Relaxed structures: Pnnm NiSb2(010) on Cmcm BaCu4S3(010)

2 cells of NiSb2(010) on 1 of BaCu4S3(010), with [001] along [100]; the film is strained by +2.1% and −2.5% in the plane and +0.7% along its normal. The learned potential PET-MAD placed the film on the substrate, for up to three pairs of terminations. DFT then relaxed up to 6 Å on each side of the interface, with the rest of the substrate held and the rest of the film rigid, and the same atoms of each slab alone.

The interface (8 Ba, 32 Cu, 8 Ni, 24 S and 16 Sb atoms), relaxed in r2SCAN+rVV10:
88
Lattice="3.9271 0 0 0 10.0821 0 0 0 56" pbc="T T F"
Ba 1.961 7.564 7.603
S 3.924 5.334 8.091
S 3.924 9.792 8.094
Cu 1.959 0.532 8.845
Cu 1.958 4.506 8.841
S 1.959 2.521 9.872
Cu 3.926 6.288 10.172
Cu 0.006 8.836 10.171
Cu 3.92 1.277 10.363
Cu 3.924 3.766 10.363
S 1.964 7.561 10.942
Cu 1.962 5.28 11.586
Cu 1.963 9.84 11.589
S 0 0.512 12.468
S 0 4.529 12.468
Ba 0 7.562 13.841
Ba 1.964 2.521 13.937
S 1.964 5.554 15.31
S 1.964 9.57 15.31
Cu 0 0.222 16.129
Cu 0 4.819 16.129
S 0 2.521 16.63
Cu 1.964 6.32 17.433
Cu 1.964 8.803 17.433
Cu 1.964 1.279 17.48
Cu 1.964 3.762 17.48
S 0 7.562 18.283
Cu 0 5.263 18.784
Cu 0 9.86 18.784
S 1.964 0.512 19.603
S 1.964 4.529 19.603
Ba 1.964 7.562 20.977
Ba 0 2.521 21.072
S 0 5.554 22.445
S 0 9.57 22.445
Cu 1.964 0.222 23.264
Cu 1.964 4.819 23.264
S 1.964 2.521 23.765
Cu 0 1.279 24.615
Cu 0 3.762 24.615
Cu 0 6.32 24.568
Cu 0 8.803 24.568
S 1.964 7.562 25.418
Cu 1.964 5.263 25.92
Cu 1.964 9.86 25.92
S 0 0.512 26.739
S 0 4.529 26.739
Ba 0 7.562 28.112
Ba 1.964 2.521 28.207
S 1.964 5.554 29.58
S 1.964 9.57 29.58
Cu 0.001 0.215 30.431
Cu 0 4.828 30.429
S 3.922 2.517 30.981
Cu 1.972 3.743 31.749
Cu 1.933 6.301 31.706
Cu 1.933 8.803 31.697
Cu 1.973 1.273 31.773
S 3.901 7.576 32.277
Cu 3.897 5.555 33.238
Cu 3.896 9.601 33.242
S 1.933 4.655 33.812
S 1.933 0.418 33.863
Ba 3.895 2.532 34.951
Sb 1.915 4.866 37.096
Sb 1.914 9.856 37.085
Ni 3.878 0.909 38.125
Ni 3.878 5.957 38.167
Sb 1.914 2.384 38.73
Sb 1.914 7.421 38.768
Sb 3.878 4.742 40.31
Sb 3.878 9.79 40.291
Ni 1.914 3.363 41.213
Ni 1.914 8.415 41.212
Sb 3.878 1.965 42.083
Sb 3.878 7.016 42.083
Sb 1.914 4.495 43.457
Sb 1.914 9.536 43.457
Ni 3.877 0.847 44.338
Ni 3.877 5.888 44.338
Sb 1.913 2.231 45.197
Sb 1.913 7.272 45.197
Sb 3.878 4.927 46.78
Sb 3.878 9.968 46.78
Ni 1.913 3.408 47.337
Ni 1.913 8.449 47.337
Sb 3.875 2.273 48.439
Sb 3.875 7.314 48.439

The strained slab of Pnnm NiSb2(010) alone (8 Ni and 16 Sb atoms), relaxed in r2SCAN+rVV10:
24
Lattice="3.9271 0 0 0 10.0821 0 0 0 25.6" pbc="T T F"
Sb 1.91 4.89 7.131
Sb 1.91 9.931 7.131
Ni 3.874 0.975 8.206
Ni 3.874 6.016 8.207
Sb 1.91 2.471 8.773
Sb 1.91 7.512 8.773
Sb 3.874 4.783 10.333
Sb 3.874 9.824 10.333
Ni 1.911 3.408 11.245
Ni 1.911 8.449 11.245
Sb 3.874 2.008 12.122
Sb 3.874 7.049 12.122
Sb 1.911 4.533 13.49
Sb 1.911 9.574 13.49
Ni 3.874 0.885 14.371
Ni 3.874 5.926 14.371
Sb 1.91 2.269 15.229
Sb 1.91 7.31 15.229
Sb 3.875 4.965 16.812
Sb 3.875 10.006 16.812
Ni 1.909 3.446 17.369
Ni 1.909 8.487 17.369
Sb 3.871 2.311 18.472
Sb 3.871 7.352 18.472
